Relaxed structures from a DFT study of AlHMe2 adsorbed on hydroxylated monoclinic HfO2(-111), with 2.3 terminal OH and 2.3 bridging OH per nm²

They can include metastable forms and reference structures, such as a clean host or a free molecule. Learned potentials proposed many of the starting structures, and made any amorphous part.

A slab (AlC2H19Hf36O78), relaxed in r2SCAN+rVV10 with the first 45 atoms held:
136
Lattice="11.8704 0 0 -4.9449 11.0328 0 0 0 32" pbc="T T F"
H 5.751 0.775 5.004
H 0.148 4.439 5
H 6.411 8.122 5.001
O 6.536 0.742 5.556
O 0.933 4.409 5.553
O 7.196 8.091 5.554
H 7.313 2.317 5.789
H 1.708 5.995 5.787
H -3.897 9.674 5.787
O 7.827 3.063 6.194
O 2.221 6.74 6.193
O -3.384 10.418 6.194
O 10.59 0.437 6.717
O 4.985 4.115 6.717
O -0.62 7.793 6.717
O 4.18 0.523 6.891
O -1.425 4.201 6.891
O 4.84 7.878 6.891
O 1.743 1.992 7.309
Hf 9.5 2.307 7.263
O 8.008 5.67 7.308
Hf 3.895 5.984 7.263
O 2.403 9.348 7.307
Hf -1.71 9.662 7.263
Hf 6.26 0.164 7.485
O 8.253 0.694 7.528
Hf 3.756 2.563 7.468
Hf 0.655 3.841 7.484
O 2.648 4.372 7.528
Hf -1.849 6.241 7.467
Hf 6.92 7.519 7.484
O -2.957 8.05 7.527
Hf 4.416 9.918 7.467
Hf 0.508 0.409 7.787
Hf 6.774 4.087 7.787
Hf 1.168 7.764 7.787
O 5.817 2.115 8.188
O 0.213 5.793 8.187
O 6.478 9.47 8.187
O -0.555 2.245 8.378
O 5.71 5.923 8.378
O 0.104 9.6 8.378
O 8.502 3.201 8.729
O 2.897 6.879 8.728
O -2.708 10.556 8.728
O 3.706 2.768 9.438
O -1.907 6.441 9.428
O 4.356 10.122 9.438
O 6.624 0.157 9.803
O 1.006 3.821 9.793
O 7.269 7.506 9.785
O 0.2 0.305 9.946
O 6.475 3.97 9.944
O 0.864 7.655 9.935
Hf 5.489 1.976 10.29
Hf -0.11 5.655 10.29
Hf 6.143 9.339 10.313
Hf 5.999 5.955 10.542
Hf 0.393 9.637 10.541
O 4.224 0.417 10.601
Hf -0.274 2.28 10.593
O -1.382 4.093 10.607
O 4.882 7.759 10.613
O 9.614 1.68 10.7
Hf 8.528 3.51 10.745
O 4.024 5.345 10.675
Hf 2.907 7.157 10.749
O -1.581 9.045 10.675
Hf -2.704 10.859 10.748
Hf 8.389 0.088 11.008
Hf 2.752 3.792 10.989
Hf -2.85 7.485 10.966
O 8.038 5.48 11.344
O 1.769 1.803 11.352
O 2.426 9.133 11.354
O 7.239 1.955 11.539
O 1.624 5.621 11.498
O -3.974 9.316 11.494
O -1.053 6.689 11.831
O 4.559 2.975 11.867
O 5.193 10.322 11.877
O -0.304 2.533 12.619
O 5.986 6.201 12.574
O 0.39 9.931 12.573
O 8.832 3.568 12.933
O 3.197 7.161 12.904
O -2.396 10.88 12.907
O -3.183 7.368 13.048
O 2.436 3.672 13.082
O 3.071 10.99 13.118
Hf 1.44 1.687 13.498
Hf 7.745 5.386 13.503
Hf 2.135 9.011 13.488
Hf 7.593 1.963 13.672
Hf 4.491 3.214 13.826
O -0.014 5.101 13.777
Hf 1.984 5.598 13.815
Hf -1.109 6.938 13.787
O 6.258 8.721 13.764
Hf -3.624 9.291 13.788
O 5.638 1.404 13.874
Hf 5.143 10.508 13.918
O 0.24 0.082 13.972
O 6.53 3.77 14.007
Hf 5 7.117 14.043
O 0.904 7.458 13.981
Hf -0.61 10.831 14.034
Hf -1.272 3.564 14.164
O 9.605 1.54 14.358
O 4.069 5.229 14.427
O -1.541 8.951 14.405
O -2.347 5.459 14.55
O 3.269 1.66 14.552
O 3.89 8.927 14.56
O 0.498 2.711 15.072
O 6.69 6.382 15.101
O 1.061 10.014 15.114
H 0.992 3.424 15.541
H 7.206 7.136 15.495
H 7.547 1.376 15.591
H 1.601 10.68 15.566
O -3.882 8.672 15.712
O 1.719 5.066 15.756
H 5.997 10.016 16.014
O 9.798 3.192 16.101
Al 9.193 1.439 16.27
H 2.507 5.051 16.304
H -3.096 8.647 16.264
C 5.307 10.723 16.504
H 9.649 3.84 16.791
H 4.673 10.098 17.136
H 10.958 0.195 17.182
C 8.501 1.584 18.123
H 7.842 2.451 18.247
H 7.911 0.706 18.411
H 9.296 1.678 18.872

A slab (AlC2H19Hf36O78), relaxed in r2SCAN+rVV10 with the first 45 atoms held:
136
Lattice="11.8704 0 0 -4.9449 11.0328 0 0 0 32" pbc="T T F"
H 5.751 0.775 5.004
H 0.148 4.439 5
H 6.411 8.122 5.001
O 6.536 0.742 5.556
O 0.933 4.409 5.553
O 7.196 8.091 5.554
H 7.313 2.317 5.789
H 1.708 5.995 5.787
H -3.897 9.674 5.787
O 7.827 3.063 6.194
O 2.221 6.74 6.193
O -3.384 10.418 6.194
O 10.59 0.437 6.717
O 4.985 4.115 6.717
O -0.62 7.793 6.717
O 4.18 0.523 6.891
O -1.425 4.201 6.891
O 4.84 7.878 6.891
O 1.743 1.992 7.309
Hf 9.5 2.307 7.263
O 8.008 5.67 7.308
Hf 3.895 5.984 7.263
O 2.403 9.348 7.307
Hf -1.71 9.662 7.263
Hf 6.26 0.164 7.485
O 8.253 0.694 7.528
Hf 3.756 2.563 7.468
Hf 0.655 3.841 7.484
O 2.648 4.372 7.528
Hf -1.849 6.241 7.467
Hf 6.92 7.519 7.484
O -2.957 8.05 7.527
Hf 4.416 9.918 7.467
Hf 0.508 0.409 7.787
Hf 6.774 4.087 7.787
Hf 1.168 7.764 7.787
O 5.817 2.115 8.188
O 0.213 5.793 8.187
O 6.478 9.47 8.187
O -0.555 2.245 8.378
O 5.71 5.923 8.378
O 0.104 9.6 8.378
O 8.502 3.201 8.729
O 2.897 6.879 8.728
O -2.708 10.556 8.728
O 3.696 2.775 9.441
O -1.897 6.45 9.434
O 4.359 10.121 9.429
O 6.61 0.152 9.785
O 1.022 3.834 9.8
O 7.27 7.499 9.792
O 0.206 0.303 9.935
O 6.466 3.982 9.946
O 0.869 7.646 9.946
Hf 5.479 1.988 10.317
Hf -0.112 5.651 10.29
Hf 6.154 9.332 10.29
Hf -0.264 2.286 10.537
Hf 0.395 9.634 10.539
O 4.219 0.405 10.605
O -1.382 4.093 10.59
Hf 5.992 5.957 10.587
O 4.881 7.771 10.616
O 9.633 1.69 10.681
Hf 8.507 3.502 10.746
O 4.01 5.359 10.697
O -1.58 9.023 10.683
Hf -2.698 10.837 10.747
Hf 2.917 7.179 10.75
Hf 8.361 0.131 10.966
Hf 2.785 3.772 11.018
Hf -2.854 7.468 10.985
O 8.043 5.478 11.349
O 2.434 9.155 11.344
O 1.769 1.784 11.357
O 7.236 1.96 11.496
O 1.629 5.626 11.546
O -3.981 9.301 11.495
O 5.219 10.372 11.832
O 4.53 2.968 11.885
O -1.057 6.636 11.864
O -0.249 2.61 12.567
O 5.977 6.207 12.606
O 0.383 9.902 12.564
O 8.819 3.516 12.907
O 3.21 7.231 12.938
O -2.418 10.852 12.904
O 8.034 0.012 13.05
O 2.416 3.642 13.142
O -3.173 7.354 13.08
Hf 1.488 1.67 13.484
Hf 7.705 5.363 13.498
Hf 2.13 9.061 13.495
Hf 1.977 5.639 13.717
O 5.601 1.368 13.767
Hf 7.587 1.93 13.794
Hf -1.125 6.896 13.816
O 6.263 8.79 13.774
Hf -3.617 9.282 13.817
Hf 5.155 10.604 13.787
Hf 4.491 3.159 13.94
O 0.031 5.079 13.914
O 0.249 0.115 14.022
Hf -1.278 3.479 14.021
O 6.518 3.755 13.978
O 0.894 7.463 13.955
Hf -0.604 10.8 14.039
Hf 4.993 7.248 14.133
O 9.673 1.592 14.424
O 4.055 5.234 14.352
O -1.537 8.911 14.416
O 3.915 9.115 14.529
O 3.232 1.567 14.566
O -2.345 5.341 14.552
O 0.35 2.626 15.136
O 6.755 6.386 15.069
O 1.077 10.052 15.096
H 1.599 10.8 15.496
H 7.238 7.094 15.554
O 7.33 1.288 15.711
H 0.104 1.896 15.716
O 2.097 5.324 15.799
O -3.875 8.759 15.76
H 5.263 2.504 16.005
H 4.414 6.943 15.963
H 8.113 1.246 16.266
Al 3.891 5.247 16.27
H -3.082 8.733 16.301
H 1.38 5.281 16.432
C 4.737 3.353 16.473
H 5.547 3.753 17.098
H 4.029 2.874 17.156
C 3.822 5.664 18.201
H 3.243 6.576 18.382
H 4.818 5.845 18.617
H 3.375 4.863 18.802

A slab (AlC2H19Hf36O78), relaxed in r2SCAN+rVV10 with the first 45 atoms held:
136
Lattice="11.8704 0 0 -4.9449 11.0328 0 0 0 32" pbc="T T F"
H 5.751 0.775 5.004
H 0.148 4.439 5
H 6.411 8.122 5.001
O 6.536 0.742 5.556
O 0.933 4.409 5.553
O 7.196 8.091 5.554
H 7.313 2.317 5.789
H 1.708 5.995 5.787
H -3.897 9.674 5.787
O 7.827 3.063 6.194
O 2.221 6.74 6.193
O -3.384 10.418 6.194
O 10.59 0.437 6.717
O 4.985 4.115 6.717
O -0.62 7.793 6.717
O 4.18 0.523 6.891
O -1.425 4.201 6.891
O 4.84 7.878 6.891
O 1.743 1.992 7.309
Hf 9.5 2.307 7.263
O 8.008 5.67 7.308
Hf 3.895 5.984 7.263
O 2.403 9.348 7.307
Hf -1.71 9.662 7.263
Hf 6.26 0.164 7.485
O 8.253 0.694 7.528
Hf 3.756 2.563 7.468
Hf 0.655 3.841 7.484
O 2.648 4.372 7.528
Hf -1.849 6.241 7.467
Hf 6.92 7.519 7.484
O -2.957 8.05 7.527
Hf 4.416 9.918 7.467
Hf 0.508 0.409 7.787
Hf 6.774 4.087 7.787
Hf 1.168 7.764 7.787
O 5.817 2.115 8.188
O 0.213 5.793 8.187
O 6.478 9.47 8.187
O -0.555 2.245 8.378
O 5.71 5.923 8.378
O 0.104 9.6 8.378
O 8.502 3.201 8.729
O 2.897 6.879 8.728
O -2.708 10.556 8.728
O 3.707 2.77 9.439
O -1.907 6.443 9.429
O 4.357 10.122 9.437
O 6.621 0.159 9.8
O 1.009 3.822 9.794
O 7.269 7.508 9.78
O 0.2 0.304 9.945
O 6.473 3.971 9.943
O 0.862 7.652 9.935
Hf 5.488 1.979 10.293
Hf -0.11 5.654 10.292
Hf 6.15 9.333 10.299
Hf 5.998 5.955 10.543
Hf 0.391 9.634 10.542
O 4.225 0.415 10.603
Hf -0.274 2.28 10.589
O -1.382 4.092 10.599
O 4.883 7.762 10.613
O 9.614 1.68 10.696
Hf 8.527 3.514 10.744
O 4.025 5.344 10.68
O -1.581 9.044 10.678
Hf 2.907 7.156 10.75
Hf -2.704 10.858 10.751
Hf 8.373 0.098 10.995
Hf 2.751 3.789 10.995
Hf -2.85 7.484 10.97
O 8.034 5.486 11.339
O 2.425 9.131 11.346
O 1.775 1.8 11.351
O 7.242 1.96 11.54
O 1.626 5.62 11.502
O -3.977 9.317 11.492
O -1.055 6.684 11.833
O 4.561 2.971 11.872
O 5.192 10.332 11.862
O -0.284 2.541 12.61
O 5.985 6.209 12.575
O 0.389 9.925 12.575
O 8.831 3.585 12.922
O 3.198 7.171 12.912
O -2.401 10.88 12.914
O 2.436 3.666 13.087
O -3.182 7.369 13.05
O 3.042 10.979 13.094
Hf 1.446 1.689 13.502
Hf 7.743 5.391 13.502
Hf 2.137 9.01 13.485
Hf 7.629 1.959 13.68
Hf 4.507 3.212 13.832
O -0.023 5.083 13.786
Hf 1.976 5.59 13.821
Hf -1.109 6.926 13.791
O 6.258 8.726 13.756
Hf -3.625 9.289 13.802
Hf 5.145 10.537 13.842
O 5.655 1.398 13.902
O 0.237 0.084 13.985
O 6.539 3.771 14.002
Hf 5.003 7.127 14.044
O 0.904 7.45 13.984
Hf -0.607 10.83 14.036
O 9.621 1.516 14.24
Hf -1.288 3.518 14.163
O 4.071 5.229 14.423
O -1.539 8.948 14.409
O 3.274 1.659 14.552
O -2.355 5.458 14.561
O 3.901 8.966 14.559
O 0.471 2.693 15.087
O 6.687 6.385 15.104
O 1.061 9.999 15.12
H 0.965 3.412 15.548
H 7.202 7.14 15.499
H 1.593 10.649 15.597
H 7.528 1.54 15.664
O -3.887 8.67 15.721
O 1.719 5.044 15.757
O 9.654 3.293 16.096
H 10.944 0.283 16.32
H 2.51 5.021 16.302
H -3.103 8.639 16.276
H 4.524 10.297 16.435
H 9.396 4.125 16.507
Al 8.854 1.776 16.739
C 9.978 0.157 16.83
H 5.287 10.912 17.858
H 7.291 3.253 18.171
C 7.904 2.363 18.354
H 7.223 1.589 18.724
H 8.58 2.603 19.181

A slab (AlC2H19Hf36O78), relaxed in r2SCAN+rVV10 with the first 45 atoms held:
136
Lattice="11.8704 0 0 -4.9449 11.0328 0 0 0 32" pbc="T T F"
H 5.751 0.775 5.004
H 0.148 4.439 5
H 6.411 8.122 5.001
O 6.536 0.742 5.556
O 0.933 4.409 5.553
O 7.196 8.091 5.554
H 7.313 2.317 5.789
H 1.708 5.995 5.787
H -3.897 9.674 5.787
O 7.827 3.063 6.194
O 2.221 6.74 6.193
O -3.384 10.418 6.194
O 10.59 0.437 6.717
O 4.985 4.115 6.717
O -0.62 7.793 6.717
O 4.18 0.523 6.891
O -1.425 4.201 6.891
O 4.84 7.878 6.891
O 1.743 1.992 7.309
Hf 9.5 2.307 7.263
O 8.008 5.67 7.308
Hf 3.895 5.984 7.263
O 2.403 9.348 7.307
Hf -1.71 9.662 7.263
Hf 6.26 0.164 7.485
O 8.253 0.694 7.528
Hf 3.756 2.563 7.468
Hf 0.655 3.841 7.484
O 2.648 4.372 7.528
Hf -1.849 6.241 7.467
Hf 6.92 7.519 7.484
O -2.957 8.05 7.527
Hf 4.416 9.918 7.467
Hf 0.508 0.409 7.787
Hf 6.774 4.087 7.787
Hf 1.168 7.764 7.787
O 5.817 2.115 8.188
O 0.213 5.793 8.187
O 6.478 9.47 8.187
O -0.555 2.245 8.378
O 5.71 5.923 8.378
O 0.104 9.6 8.378
O 8.502 3.201 8.729
O 2.897 6.879 8.728
O -2.708 10.556 8.728
O 3.708 2.771 9.438
O -1.907 6.444 9.429
O 4.358 10.127 9.438
O 6.622 0.158 9.799
O 1.009 3.82 9.794
O 7.269 7.509 9.781
O 0.2 0.303 9.946
O 6.474 3.972 9.944
O 0.863 7.652 9.934
Hf 5.49 1.978 10.293
Hf -0.11 5.653 10.291
Hf 6.148 9.335 10.302
Hf 5.998 5.956 10.542
Hf 0.392 9.635 10.538
O 4.225 0.415 10.6
Hf -0.273 2.28 10.591
O -1.382 4.092 10.604
O 4.881 7.762 10.612
O 9.616 1.681 10.696
Hf 8.526 3.511 10.748
O 4.025 5.344 10.682
Hf 2.906 7.154 10.749
O -1.58 9.043 10.677
Hf -2.704 10.856 10.75
Hf 8.373 0.102 10.999
Hf 2.751 3.788 10.994
Hf -2.85 7.486 10.97
O 8.035 5.486 11.34
O 2.427 9.132 11.343
O 1.779 1.796 11.352
O 7.243 1.958 11.537
O 1.624 5.62 11.502
O -3.978 9.316 11.493
O -1.05 6.689 11.834
O 4.558 2.966 11.871
O 5.19 10.332 11.869
O -0.279 2.539 12.61
O 5.986 6.215 12.571
O 0.397 9.934 12.568
O 8.829 3.584 12.928
O 3.184 7.172 12.911
O -2.396 10.869 12.918
O 2.436 3.665 13.087
O -3.177 7.372 13.052
O 3.036 10.974 13.105
Hf 1.449 1.686 13.502
Hf 7.741 5.389 13.498
Hf 2.144 9.015 13.477
Hf 7.629 1.957 13.702
Hf 4.508 3.208 13.829
O -0.023 5.084 13.785
Hf 1.977 5.588 13.823
Hf -1.11 6.92 13.791
O 6.26 8.726 13.759
Hf -3.628 9.287 13.811
O 5.661 1.385 13.897
Hf 5.143 10.537 13.852
O 0.239 0.082 13.989
O 6.53 3.775 13.981
Hf 5.002 7.126 14.041
O 0.907 7.451 14.029
Hf -0.605 10.834 14.028
O 9.622 1.517 14.232
Hf -1.286 3.514 14.164
O 4.069 5.229 14.418
O -1.539 8.942 14.436
O 3.275 1.66 14.551
O -2.357 5.458 14.56
O 3.903 8.949 14.555
O 0.481 2.69 15.083
O 6.682 6.383 15.103
O 1.028 9.971 15.126
H 7.195 7.138 15.501
H 0.97 3.405 15.554
H 7.532 1.746 15.689
O 7.971 8.67 15.73
H 0.792 9.262 15.734
O 1.724 5.057 15.765
O 9.729 3.316 16.125
H 10.883 0.331 16.3
H 2.524 5.021 16.297
H -3.114 8.636 16.282
H 4.425 10.385 16.343
H 9.471 4.161 16.509
C 9.917 0.189 16.803
Al 8.842 1.847 16.777
H 5.216 10.855 17.805
H 7.381 3.366 18.286
C 7.971 2.453 18.429
H 7.281 1.697 18.818
H 8.689 2.657 19.23

A slab (H12Hf36O78), relaxed in r2SCAN+rVV10 with the first 45 atoms held:
126
Lattice="11.8704 0 0 -4.9449 11.0328 0 0 0 28" pbc="T T F"
H 5.751 0.775 5.004
H 0.148 4.439 5
H 6.411 8.122 5.001
O 6.536 0.742 5.556
O 0.933 4.409 5.553
O 7.196 8.091 5.554
H 7.313 2.317 5.789
H 1.708 5.995 5.787
H -3.897 9.674 5.787
O 7.827 3.063 6.194
O 2.221 6.74 6.193
O -3.384 10.418 6.194
O 10.59 0.437 6.717
O 4.985 4.115 6.717
O -0.62 7.793 6.717
O 4.18 0.523 6.891
O -1.425 4.201 6.891
O 4.84 7.878 6.891
O 1.743 1.992 7.309
Hf 9.5 2.307 7.263
O 8.008 5.67 7.308
Hf 3.895 5.984 7.263
O 2.403 9.348 7.307
Hf -1.71 9.662 7.263
Hf 6.26 0.164 7.485
O 8.253 0.694 7.528
Hf 3.756 2.563 7.468
Hf 0.655 3.841 7.484
O 2.648 4.372 7.528
Hf -1.849 6.241 7.467
Hf 6.92 7.519 7.484
O -2.957 8.05 7.527
Hf 4.416 9.918 7.467
Hf 0.508 0.409 7.787
Hf 6.774 4.087 7.787
Hf 1.168 7.764 7.787
O 5.817 2.115 8.188
O 0.213 5.793 8.187
O 6.478 9.47 8.187
O -0.555 2.245 8.378
O 5.71 5.923 8.378
O 0.104 9.6 8.378
O 8.502 3.201 8.729
O 2.897 6.879 8.728
O -2.708 10.556 8.728
O 3.713 2.78 9.444
O -1.896 6.464 9.426
O 4.353 10.129 9.434
O 6.626 0.169 9.806
O 1.019 3.819 9.8
O 7.272 7.517 9.771
O 0.201 0.308 9.946
O 6.466 3.968 9.949
O 0.866 7.657 9.938
Hf 5.494 1.981 10.299
Hf -0.107 5.653 10.291
Hf 6.153 9.332 10.281
Hf 5.997 5.963 10.538
Hf 0.393 9.643 10.546
O 4.221 0.414 10.568
Hf -0.283 2.288 10.597
O -1.384 4.093 10.553
O 4.876 7.761 10.586
O 9.61 1.681 10.693
Hf 8.521 3.518 10.737
O 4.03 5.334 10.713
O -1.568 9.05 10.707
Hf 2.907 7.156 10.755
Hf -2.703 10.866 10.758
Hf 8.362 0.114 11.009
Hf 2.749 3.778 11.006
Hf -2.845 7.491 10.964
O 8.035 5.505 11.31
O 1.757 1.8 11.373
O 2.421 9.132 11.356
O 1.626 5.62 11.51
O -3.975 9.319 11.491
O 7.239 1.967 11.577
O -1.059 6.664 11.834
O 5.189 10.318 11.834
O 4.534 2.891 11.901
O -0.292 2.586 12.621
O 6.005 6.268 12.558
O 0.426 10.027 12.582
O 8.881 3.606 12.834
O 3.212 7.184 12.923
O -2.383 10.895 12.917
O 2.429 3.669 13.103
O -3.158 7.375 13.052
O 3.043 10.995 13.112
Hf 1.431 1.704 13.52
Hf 7.766 5.407 13.46
Hf 2.159 9.026 13.493
Hf 7.696 2.035 13.74
Hf 4.52 3.227 13.847
O 6.507 3.828 13.803
O -0.039 5.07 13.824
Hf 1.957 5.589 13.82
Hf -1.1 6.907 13.792
O 6.285 8.715 13.759
Hf -3.599 9.297 13.803
Hf 5.166 10.513 13.787
O 0.902 7.457 13.941
O 0.256 0.078 13.997
Hf 5.017 7.126 14.045
Hf -0.586 10.846 14.065
O 9.709 1.441 14.169
O 5.76 1.453 14.209
Hf -1.37 3.477 14.195
O 4.08 5.226 14.425
O -1.516 8.975 14.41
O 3.28 1.657 14.543
O -2.354 5.447 14.57
O 3.921 8.985 14.585
O 0.394 2.699 15.142
O 6.703 6.355 15.098
O 1.054 9.932 15.142
O 8.611 3.071 15.439
H 7.224 7.105 15.492
H 0.908 3.437 15.552
O -3.863 8.659 15.72
H 1.57 10.519 15.702
O 1.726 5.048 15.762
H 8.18 3.821 15.863
H 2.533 5.011 16.281
H -3.07 8.62 16.259
